Relaxed structures from a DFT study of the etch step *RuO3 + *Cl → RuO3Cl(g) (the Ru is an adatom, and takes Cl from the terrace) on Ru(0001) with 6.0 Cl per nm² on its terrace

They can include metastable forms and reference structures, such as a clean host or a free molecule. Learned potentials proposed many of the starting structures, and made any amorphous part.

A slab (Cl6O3Ru65), relaxed in r2SCAN+rVV10 with the first 32 atoms held:
74
Lattice="10.788 0 0 -5.394 9.3427 0 0 0 22.5" pbc="T T F"
Ru 0 1.557 6
Ru 2.697 1.557 6
Ru 5.394 1.557 6
Ru 8.091 1.557 6
Ru -1.348 3.893 6
Ru 1.349 3.893 6
Ru 4.046 3.893 6
Ru 6.743 3.893 6
Ru -2.697 6.229 6
Ru 0 6.229 6
Ru 2.697 6.229 6
Ru 5.394 6.229 6
Ru -4.045 8.564 6
Ru -1.348 8.564 6
Ru 1.349 8.564 6
Ru 4.046 8.564 6
Ru 1.349 0.779 8.126
Ru 4.045 0.779 8.126
Ru 6.743 0.779 8.126
Ru 9.44 0.779 8.126
Ru 0 3.114 8.126
Ru 2.697 3.114 8.126
Ru 5.394 3.114 8.126
Ru 8.091 3.114 8.126
Ru -1.348 5.45 8.126
Ru 1.349 5.45 8.126
Ru 4.046 5.45 8.126
Ru 6.743 5.45 8.126
Ru -2.697 7.786 8.126
Ru 0 7.786 8.126
Ru 2.697 7.786 8.126
Ru 5.394 7.786 8.126
Ru 5.381 1.566 10.245
Ru 8.098 1.564 10.242
Ru 1.346 3.895 10.246
Ru 6.733 3.895 10.244
Ru -2.697 6.225 10.231
Ru -4.049 8.572 10.245
Ru -1.351 8.572 10.243
Ru 1.348 8.555 10.244
Ru 4.049 8.556 10.247
Ru 0.003 1.58 10.264
Ru 2.698 1.586 10.268
Ru -1.33 3.88 10.266
Ru 4.022 3.886 10.27
Ru 0.022 6.219 10.269
Ru 2.68 6.214 10.268
Ru 5.381 6.228 10.251
Ru 1.341 0.741 12.28
Ru 4.06 0.749 12.291
Ru 6.749 0.775 12.255
Ru 9.414 0.762 12.276
Ru 5.422 3.114 12.29
Ru 8.045 3.118 12.289
Ru -1.386 5.469 12.27
Ru 4.079 5.48 12.3
Ru 6.765 5.477 12.274
Ru -2.701 7.756 12.264
Ru -0.026 7.824 12.29
Ru 2.698 7.81 12.282
Ru 5.43 7.803 12.309
Ru -0.117 3.053 12.389
Ru 2.799 3.052 12.407
Ru 1.339 5.576 12.399
Cl 2.843 9.217 14.25
Cl 6.709 2.911 14.322
Ru 1.325 3.891 14.314
Cl -2.58 6.101 14.265
Cl -0.614 9.034 14.335
O -0.243 3.005 14.376
O 2.868 2.97 14.397
O 1.274 5.69 14.387
Cl -4.498 9.038 14.358
Cl 4.525 5.882 14.527

A slab (Cl6O3Ru65), relaxed in r2SCAN+rVV10 with the first 32 atoms held:
74
Lattice="10.788 0 0 -5.394 9.3427 0 0 0 22.5" pbc="T T F"
Ru 0 1.557 6
Ru 2.697 1.557 6
Ru 5.394 1.557 6
Ru 8.091 1.557 6
Ru -1.348 3.893 6
Ru 1.349 3.893 6
Ru 4.046 3.893 6
Ru 6.743 3.893 6
Ru -2.697 6.229 6
Ru 0 6.229 6
Ru 2.697 6.229 6
Ru 5.394 6.229 6
Ru -4.045 8.564 6
Ru -1.348 8.564 6
Ru 1.349 8.564 6
Ru 4.046 8.564 6
Ru 1.349 0.779 8.126
Ru 4.045 0.779 8.126
Ru 6.743 0.779 8.126
Ru 9.44 0.779 8.126
Ru 0 3.114 8.126
Ru 2.697 3.114 8.126
Ru 5.394 3.114 8.126
Ru 8.091 3.114 8.126
Ru -1.348 5.45 8.126
Ru 1.349 5.45 8.126
Ru 4.046 5.45 8.126
Ru 6.743 5.45 8.126
Ru -2.697 7.786 8.126
Ru 0 7.786 8.126
Ru 2.697 7.786 8.126
Ru 5.394 7.786 8.126
Ru 5.381 1.563 10.246
Ru 8.099 1.562 10.245
Ru 1.345 3.894 10.246
Ru 6.74 3.893 10.245
Ru -2.693 6.228 10.239
Ru 5.387 6.229 10.238
Ru -1.359 8.568 10.245
Ru 1.347 8.556 10.241
Ru 4.051 8.568 10.244
Ru 0.004 1.58 10.269
Ru 2.688 1.58 10.269
Ru -1.328 3.877 10.269
Ru 4.022 3.878 10.269
Ru 0.018 6.216 10.264
Ru 2.676 6.218 10.263
Ru -4.047 8.576 10.252
Ru 1.346 0.734 12.304
Ru 4.059 0.76 12.285
Ru 6.738 0.775 12.258
Ru 9.421 0.757 12.285
Ru 5.43 3.115 12.29
Ru 8.049 3.115 12.29
Ru -1.382 5.473 12.274
Ru 4.073 5.473 12.274
Ru 6.738 5.471 12.27
Ru -2.706 7.746 12.289
Ru 5.4 7.748 12.288
Ru -0.016 7.821 12.28
Ru 2.71 7.822 12.281
Ru -0.111 3.058 12.404
Ru 2.804 3.059 12.403
Ru 1.348 5.583 12.388
Cl 6.744 3.008 14.332
Ru 1.346 3.916 14.313
Cl -2.289 6.287 14.318
Cl 5.036 6.263 14.307
Cl -0.331 9.19 14.284
Cl 3.058 9.17 14.291
O -0.231 3.051 14.393
O 2.926 3.054 14.391
O 1.349 5.716 14.376
Cl 1.36 0.173 14.539

A slab (Cl6O3Ru65), relaxed in r2SCAN+rVV10 with the first 32 atoms held:
74
Lattice="10.788 0 0 -5.394 9.3427 0 0 0 22.5" pbc="T T F"
Ru 0 1.557 6
Ru 2.697 1.557 6
Ru 5.394 1.557 6
Ru 8.091 1.557 6
Ru -1.348 3.893 6
Ru 1.349 3.893 6
Ru 4.046 3.893 6
Ru 6.743 3.893 6
Ru -2.697 6.229 6
Ru 0 6.229 6
Ru 2.697 6.229 6
Ru 5.394 6.229 6
Ru -4.045 8.564 6
Ru -1.348 8.564 6
Ru 1.349 8.564 6
Ru 4.046 8.564 6
Ru 1.349 0.779 8.126
Ru 4.045 0.779 8.126
Ru 6.743 0.779 8.126
Ru 9.44 0.779 8.126
Ru 0 3.114 8.126
Ru 2.697 3.114 8.126
Ru 5.394 3.114 8.126
Ru 8.091 3.114 8.126
Ru -1.348 5.45 8.126
Ru 1.349 5.45 8.126
Ru 4.046 5.45 8.126
Ru 6.743 5.45 8.126
Ru -2.697 7.786 8.126
Ru 0 7.786 8.126
Ru 2.697 7.786 8.126
Ru 5.394 7.786 8.126
Ru 5.379 1.566 10.24
Ru 8.097 1.564 10.242
Ru 1.344 3.895 10.245
Ru 6.733 3.893 10.244
Ru -2.701 6.231 10.231
Ru -1.354 8.572 10.243
Ru 1.346 8.555 10.242
Ru 0.001 1.58 10.264
Ru 2.696 1.585 10.264
Ru -1.332 3.879 10.266
Ru 4.021 3.879 10.264
Ru 0.02 6.22 10.265
Ru 2.678 6.217 10.264
Ru 5.383 6.234 10.251
Ru -4.057 8.571 10.251
Ru 4.057 8.558 10.258
Ru 6.747 0.775 12.249
Ru 1.338 0.749 12.275
Ru 4.059 0.753 12.287
Ru 9.41 0.772 12.282
Ru 5.423 3.115 12.287
Ru 8.042 3.12 12.291
Ru -1.386 5.471 12.266
Ru 4.066 5.474 12.275
Ru 6.768 5.469 12.269
Ru -2.701 7.755 12.269
Ru -0.028 7.825 12.291
Ru 2.689 7.815 12.282
Ru -0.116 3.058 12.393
Ru 2.8 3.055 12.403
Ru 1.339 5.579 12.392
Ru 5.416 7.773 12.388
Cl 2.804 9.282 14.241
Cl 6.69 3.014 14.334
Ru 1.332 3.902 14.315
Cl -2.548 6.145 14.266
Cl -0.609 9.053 14.333
O -0.238 3.02 14.382
O 2.888 3.001 14.397
O 1.31 5.702 14.38
Cl 4.654 6.258 14.397
Cl -4.441 9.191 14.397

A slab (Cl5Ru64), relaxed in r2SCAN+rVV10 with the first 32 atoms held:
69
Lattice="10.788 0 0 -5.394 9.3427 0 0 0 22.5" pbc="T T F"
Ru 0 1.557 6
Ru 2.697 1.557 6
Ru 5.394 1.557 6
Ru 8.091 1.557 6
Ru -1.348 3.893 6
Ru 1.349 3.893 6
Ru 4.046 3.893 6
Ru 6.743 3.893 6
Ru -2.697 6.229 6
Ru 0 6.229 6
Ru 2.697 6.229 6
Ru 5.394 6.229 6
Ru -4.045 8.564 6
Ru -1.348 8.564 6
Ru 1.349 8.564 6
Ru 4.046 8.564 6
Ru 1.349 0.779 8.126
Ru 4.045 0.779 8.126
Ru 6.743 0.779 8.126
Ru 9.44 0.779 8.126
Ru 0 3.114 8.126
Ru 2.697 3.114 8.126
Ru 5.394 3.114 8.126
Ru 8.091 3.114 8.126
Ru -1.348 5.45 8.126
Ru 1.349 5.45 8.126
Ru 4.046 5.45 8.126
Ru 6.743 5.45 8.126
Ru -2.697 7.786 8.126
Ru 0 7.786 8.126
Ru 2.697 7.786 8.126
Ru 5.394 7.786 8.126
Ru 8.099 1.566 10.246
Ru 6.739 3.89 10.236
Ru -1.352 8.565 10.235
Ru 0 1.559 10.253
Ru 2.699 1.56 10.256
Ru 5.377 1.568 10.262
Ru -1.347 3.892 10.259
Ru 1.346 3.904 10.26
Ru 4.041 3.893 10.275
Ru -2.703 6.238 10.255
Ru 0.006 6.225 10.257
Ru 2.691 6.221 10.26
Ru 5.389 6.235 10.251
Ru -4.051 8.564 10.27
Ru 1.34 8.558 10.257
Ru 4.055 8.569 10.252
Ru 1.334 0.805 12.295
Ru 4.047 0.754 12.303
Ru 6.76 0.779 12.267
Ru 9.404 0.774 12.299
Ru 0.016 3.132 12.313
Ru 2.67 3.11 12.306
Ru 5.417 3.128 12.307
Ru 8.076 3.137 12.294
Ru -1.319 5.446 12.273
Ru 6.748 5.424 12.292
Ru 1.319 5.465 12.294
Ru 4.044 5.482 12.311
Ru 5.384 7.749 12.314
Ru -2.676 7.796 12.304
Ru -0.033 7.77 12.315
Ru 2.675 7.801 12.289
Cl 8.043 0.139 14.248
Cl 1.351 2.32 14.243
Cl 6.78 3.82 14.256
Cl -1.354 8.591 14.255
Cl 4.653 6.655 14.356

A slab (Cl6O3Ru65), relaxed in r2SCAN+rVV10 with the first 32 atoms held:
74
Lattice="10.788 0 0 -5.394 9.3427 0 0 0 22.5" pbc="T T F"
Ru 0 1.557 6
Ru 2.697 1.557 6
Ru 5.394 1.557 6
Ru 8.091 1.557 6
Ru -1.348 3.893 6
Ru 1.349 3.893 6
Ru 4.046 3.893 6
Ru 6.743 3.893 6
Ru -2.697 6.229 6
Ru 0 6.229 6
Ru 2.697 6.229 6
Ru 5.394 6.229 6
Ru -4.045 8.564 6
Ru -1.348 8.564 6
Ru 1.349 8.564 6
Ru 4.046 8.564 6
Ru 1.349 0.779 8.126
Ru 4.045 0.779 8.126
Ru 6.743 0.779 8.126
Ru 9.44 0.779 8.126
Ru 0 3.114 8.126
Ru 2.697 3.114 8.126
Ru 5.394 3.114 8.126
Ru 8.091 3.114 8.126
Ru -1.348 5.45 8.126
Ru 1.349 5.45 8.126
Ru 4.046 5.45 8.126
Ru 6.743 5.45 8.126
Ru -2.697 7.786 8.126
Ru 0 7.786 8.126
Ru 2.697 7.786 8.126
Ru 5.394 7.786 8.126
Ru 8.097 1.548 10.249
Ru 5.399 1.551 10.23
Ru 1.346 3.893 10.246
Ru 6.739 3.895 10.245
Ru -0.012 6.232 10.211
Ru 2.705 6.238 10.214
Ru 5.379 6.232 10.245
Ru -4.053 8.559 10.248
Ru -1.357 8.56 10.245
Ru 0.002 1.572 10.262
Ru 2.68 1.569 10.265
Ru -1.336 3.873 10.278
Ru 4.032 3.91 10.286
Ru -2.704 6.237 10.261
Ru 4.031 8.546 10.261
Ru 1.368 8.556 10.252
Ru 1.35 0.735 12.298
Ru 4.078 0.783 12.269
Ru 6.72 0.776 12.28
Ru 9.436 0.799 12.277
Ru 5.407 3.049 12.287
Ru 8.045 3.131 12.292
Ru 1.245 5.423 12.297
Ru 6.747 5.419 12.272
Ru -1.337 5.466 12.268
Ru 2.673 7.74 12.332
Ru -2.69 7.796 12.335
Ru -0.009 7.763 12.254
Ru 5.396 7.786 12.292
Ru 2.704 3.031 12.386
Ru 4.145 5.458 12.422
Ru -0.044 3.092 12.515
O 0.507 4.574 13.889
Cl 5.424 1.444 14.244
O 2.655 3.046 14.277
Cl 7.548 4.47 14.327
Ru 2.551 4.906 14.322
O 4.418 5.14 14.28
Cl -1.144 7.246 14.293
Cl -4.258 8.582 14.272
Cl -0.982 1.858 14.382
Cl 2.433 7.351 14.715

A slab (Cl6O3Ru65), relaxed in r2SCAN+rVV10 with the first 32 atoms held:
74
Lattice="10.788 0 0 -5.394 9.3427 0 0 0 22.5" pbc="T T F"
Ru 0 1.557 6
Ru 2.697 1.557 6
Ru 5.394 1.557 6
Ru 8.091 1.557 6
Ru -1.348 3.893 6
Ru 1.349 3.893 6
Ru 4.046 3.893 6
Ru 6.743 3.893 6
Ru -2.697 6.229 6
Ru 0 6.229 6
Ru 2.697 6.229 6
Ru 5.394 6.229 6
Ru -4.045 8.564 6
Ru -1.348 8.564 6
Ru 1.349 8.564 6
Ru 4.046 8.564 6
Ru 1.349 0.779 8.126
Ru 4.045 0.779 8.126
Ru 6.743 0.779 8.126
Ru 9.44 0.779 8.126
Ru 0 3.114 8.126
Ru 2.697 3.114 8.126
Ru 5.394 3.114 8.126
Ru 8.091 3.114 8.126
Ru -1.348 5.45 8.126
Ru 1.349 5.45 8.126
Ru 4.046 5.45 8.126
Ru 6.743 5.45 8.126
Ru -2.697 7.786 8.126
Ru 0 7.786 8.126
Ru 2.697 7.786 8.126
Ru 5.394 7.786 8.126
Ru 8.085 1.561 10.243
Ru -1.35 3.887 10.238
Ru 4.045 3.893 10.229
Ru -2.693 6.236 10.25
Ru -0.014 6.239 10.242
Ru 0.01 1.559 10.262
Ru 2.695 1.573 10.257
Ru 5.394 1.578 10.273
Ru 1.353 3.88 10.265
Ru 6.72 3.872 10.263
Ru 2.705 6.226 10.26
Ru 5.374 6.226 10.252
Ru -4.052 8.568 10.263
Ru -1.349 8.572 10.257
Ru 1.337 8.571 10.257
Ru 4.052 8.565 10.258
Ru 1.38 0.773 12.311
Ru 4.033 0.766 12.286
Ru 6.774 0.778 12.298
Ru 9.427 0.768 12.283
Ru -0.031 3.125 12.304
Ru 8.104 3.128 12.287
Ru -1.35 5.413 12.276
Ru 1.3 5.492 12.272
Ru 4.022 5.534 12.347
Ru 6.735 5.472 12.26
Ru 0.006 7.749 12.298
Ru -2.693 7.788 12.308
Ru 2.707 7.813 12.287
Ru 5.422 7.758 12.31
Ru 2.605 3.095 12.353
Ru 5.46 3.073 12.382
Cl 8.144 0.135 14.245
Cl -1.401 3.84 14.247
Cl 2.822 0.216 14.269
O 5.584 2.997 14.338
O 2.377 3.101 14.301
O 3.939 5.721 14.298
Cl 0.747 6.679 14.332
Cl 6.62 6.784 14.262
Ru 4 3.912 14.401
Cl 3.988 3.917 16.699
